Relaxed structures: Fm-3m PbSe(100) on P-3m1 TiS2(0001)

5 cells of PbSe(100) on 9 of TiS2(0001), with [001] along [1-100]; the film is strained by −0.1% and −3.8% in the plane and +0.7% along its normal. The learned potential PET-MAD placed the film on the substrate, for up to three pairs of terminations. DFT then relaxed up to 6 Å on each side of the interface, with the rest of the substrate held and the rest of the film rigid, and the same atoms of each slab alone.

The interface (40 Pb, 72 S, 40 Se and 36 Ti atoms), relaxed in r2SCAN+rVV10:
188
Lattice="0 5.9101 0 -15.3548 -2.955 0 0 0 57.6" pbc="T T F"
S -13.651 -1.976 6.53
S -11.944 0.979 6.53
S -8.532 0.979 6.53
S -5.12 0.979 6.53
S -1.708 0.979 6.53
S -10.238 3.934 6.53
S -6.826 3.934 6.53
S -3.414 3.934 6.53
S -0.002 3.934 6.53
Ti -13.654 -0.013 7.941
Ti -10.241 -0.013 7.941
Ti -6.829 -0.013 7.941
Ti -3.417 -0.013 7.941
Ti -11.947 2.942 7.941
Ti -8.535 2.942 7.941
Ti -5.123 2.942 7.941
Ti -1.711 2.942 7.941
Ti -0.005 5.897 7.941
S -11.944 -0.99 9.346
S -8.532 -0.99 9.346
S -13.65 1.965 9.346
S -10.238 1.965 9.346
S -6.826 1.965 9.346
S -3.414 1.965 9.346
S -0.002 1.965 9.346
S -5.12 4.92 9.346
S -1.708 4.92 9.346
S -13.649 -1.97 12.256
S -10.236 -1.97 12.256
S -11.943 0.985 12.256
S -8.53 0.985 12.256
S -5.118 0.985 12.256
S -1.706 0.985 12.256
S -6.824 3.94 12.256
S -3.412 3.94 12.256
S 0 3.94 12.256
Ti -13.649 0 13.662
Ti -10.236 0 13.662
Ti -6.824 0 13.662
Ti -3.412 0 13.662
Ti 0 0 13.662
Ti -11.943 2.955 13.662
Ti -8.53 2.955 13.662
Ti -5.118 2.955 13.662
Ti -1.706 2.955 13.662
S -11.943 -0.985 15.069
S -8.53 -0.985 15.069
S -5.118 -0.985 15.069
S -13.649 1.97 15.069
S -10.236 1.97 15.069
S -6.824 1.97 15.069
S -3.412 1.97 15.069
S 0 1.97 15.069
S -1.706 4.925 15.069
S -13.649 -1.97 17.98
S -10.236 -1.97 17.98
S -11.943 0.985 17.98
S -8.53 0.985 17.98
S -5.118 0.985 17.98
S -1.706 0.985 17.98
S -6.824 3.94 17.98
S -3.412 3.94 17.98
S 0 3.94 17.98
Ti -13.649 0 19.386
Ti -10.236 0 19.386
Ti -6.824 0 19.386
Ti -3.412 0 19.386
Ti 0 0 19.386
Ti -11.943 2.955 19.386
Ti -8.53 2.955 19.386
Ti -5.118 2.955 19.386
Ti -1.706 2.955 19.386
S -11.943 -0.985 20.793
S -8.53 -0.985 20.793
S -5.118 -0.985 20.793
S -13.649 1.97 20.793
S -10.236 1.97 20.793
S -6.824 1.97 20.793
S -3.412 1.97 20.793
S 0 1.97 20.793
S -1.706 4.925 20.793
S -13.651 -1.979 23.695
S -11.943 0.976 23.695
S -8.532 0.984 23.692
S -5.119 0.976 23.696
S -1.707 0.984 23.692
S -10.236 3.936 23.694
S -6.826 3.932 23.697
S -3.413 3.932 23.697
S -0.003 3.936 23.694
Ti -13.655 -0.008 25.08
Ti -10.239 -0.005 25.086
Ti -6.828 -0.006 25.085
Ti -3.41 -0.006 25.086
Ti -11.939 2.947 25.08
Ti -8.531 2.946 25.086
Ti -5.119 2.942 25.082
Ti -1.708 2.945 25.086
Ti 0 5.905 25.086
S -11.946 -0.999 26.515
S -8.537 -0.978 26.511
S -13.646 1.956 26.514
S -10.229 1.971 26.521
S -6.828 1.96 26.525
S -3.409 1.96 26.526
S -0.009 1.971 26.521
S -5.119 4.91 26.51
S -1.702 4.932 26.511
Pb -14.317 0.568 29.436
Pb -8.173 0.576 29.41
Pb -2.029 0.575 29.409
Pb -11.24 3.524 29.434
Pb -5.101 3.521 29.457
Se -14.303 -2.392 29.672
Se -11.253 0.565 29.673
Se -5.101 0.564 29.664
Se -8.164 3.525 29.685
Se -2.036 3.524 29.686
Pb -14.312 -2.396 32.517
Se -14.312 0.56 32.525
Pb -11.241 0.561 32.518
Se -8.17 0.558 32.507
Pb -5.1 0.56 32.515
Se -2.029 0.557 32.507
Se -11.242 3.516 32.524
Pb -8.171 3.515 32.524
Se -5.099 3.516 32.537
Pb -2.028 3.513 32.524
Se -14.312 -2.394 35.68
Pb -14.312 0.561 35.68
Se -11.241 0.561 35.68
Pb -8.17 0.561 35.68
Se -5.099 0.561 35.68
Pb -2.028 0.561 35.68
Pb -11.241 3.516 35.68
Se -8.17 3.516 35.68
Pb -5.099 3.516 35.68
Se -2.028 3.516 35.68
Pb -14.312 -2.394 38.775
Se -14.312 0.561 38.775
Pb -11.241 0.561 38.775
Se -8.17 0.561 38.775
Pb -5.099 0.561 38.775
Se -2.028 0.561 38.775
Se -11.241 3.516 38.775
Pb -8.17 3.516 38.775
Se -5.099 3.516 38.775
Pb -2.028 3.516 38.775
Se -14.312 -2.394 41.869
Pb -14.312 0.561 41.869
Se -11.241 0.561 41.869
Pb -8.17 0.561 41.869
Se -5.099 0.561 41.869
Pb -2.028 0.561 41.869
Pb -11.241 3.516 41.869
Se -8.17 3.516 41.869
Pb -5.099 3.516 41.869
Se -2.028 3.516 41.869
Pb -14.312 -2.394 44.964
Se -14.312 0.561 44.964
Pb -11.241 0.561 44.964
Se -8.17 0.561 44.964
Pb -5.099 0.561 44.964
Se -2.028 0.561 44.964
Se -11.241 3.516 44.964
Pb -8.17 3.516 44.964
Se -5.099 3.516 44.964
Pb -2.028 3.516 44.964
Se -14.305 -2.397 48.157
Pb -14.307 0.56 48.167
Se -11.234 0.558 48.157
Pb -8.165 0.56 48.167
Se -5.092 0.558 48.157
Pb -2.023 0.56 48.167
Pb -11.236 3.515 48.167
Se -8.163 3.513 48.157
Pb -5.094 3.515 48.167
Se -2.021 3.513 48.157
Pb -14.317 -2.4 51.069
Se -14.302 0.555 51.085
Pb -11.246 0.555 51.069
Se -8.16 0.555 51.085
Pb -5.104 0.555 51.069
Se -2.018 0.555 51.085
Se -11.231 3.51 51.085
Pb -8.175 3.51 51.069
Se -5.089 3.51 51.085
Pb -2.034 3.51 51.069

The strained slab of Fm-3m PbSe(100) alone (40 Pb and 40 Se atoms), relaxed in r2SCAN+rVV10:
80
Lattice="0 5.9101 0 -15.3548 -2.955 0 0 0 34.56" pbc="T T F"
Se -14.3 -2.402 6.516
Se -11.229 0.547 6.517
Se -5.087 0.553 6.514
Se -8.159 3.505 6.515
Se -2.017 3.51 6.515
Pb -14.334 0.554 6.562
Pb -8.189 0.551 6.561
Pb -2.049 0.554 6.561
Pb -11.262 3.502 6.562
Pb -5.119 3.509 6.562
Pb -14.316 -2.408 9.46
Se -14.308 0.548 9.481
Pb -11.245 0.542 9.461
Se -8.166 0.545 9.48
Pb -5.103 0.548 9.457
Se -2.024 0.55 9.48
Se -11.237 3.497 9.48
Pb -8.174 3.5 9.459
Se -5.095 3.503 9.48
Pb -2.033 3.505 9.459
Se -14.317 -2.399 12.638
Pb -14.317 0.556 12.638
Se -11.246 0.556 12.638
Pb -8.175 0.556 12.638
Se -5.104 0.556 12.638
Pb -2.033 0.556 12.638
Pb -11.246 3.511 12.638
Se -8.175 3.511 12.638
Pb -5.104 3.511 12.638
Se -2.033 3.511 12.638
Pb -14.317 -2.399 15.732
Se -14.317 0.556 15.732
Pb -11.246 0.556 15.732
Se -8.175 0.556 15.732
Pb -5.104 0.556 15.732
Se -2.033 0.556 15.732
Se -11.246 3.511 15.732
Pb -8.175 3.511 15.732
Se -5.104 3.511 15.732
Pb -2.033 3.511 15.732
Se -14.317 -2.399 18.827
Pb -14.317 0.556 18.827
Se -11.246 0.556 18.827
Pb -8.175 0.556 18.827
Se -5.104 0.556 18.827
Pb -2.033 0.556 18.827
Pb -11.246 3.511 18.827
Se -8.175 3.511 18.827
Pb -5.104 3.511 18.827
Se -2.033 3.511 18.827
Pb -14.317 -2.399 21.921
Se -14.317 0.556 21.921
Pb -11.246 0.556 21.921
Se -8.175 0.556 21.921
Pb -5.104 0.556 21.921
Se -2.033 0.556 21.921
Se -11.246 3.511 21.921
Pb -8.175 3.511 21.921
Se -5.104 3.511 21.921
Pb -2.033 3.511 21.921
Se -14.31 -2.402 25.115
Pb -14.311 0.554 25.125
Se -11.239 0.553 25.115
Pb -8.169 0.554 25.125
Se -5.097 0.552 25.115
Pb -2.028 0.554 25.125
Pb -11.241 3.509 25.125
Se -8.168 3.508 25.115
Pb -5.098 3.509 25.125
Se -2.026 3.508 25.115
Pb -14.322 -2.406 28.026
Se -14.307 0.549 28.043
Pb -11.251 0.549 28.026
Se -8.165 0.549 28.043
Pb -5.109 0.549 28.026
Se -2.023 0.549 28.043
Se -11.236 3.504 28.043
Pb -8.18 3.504 28.026
Se -5.094 3.504 28.043
Pb -2.038 3.504 28.026
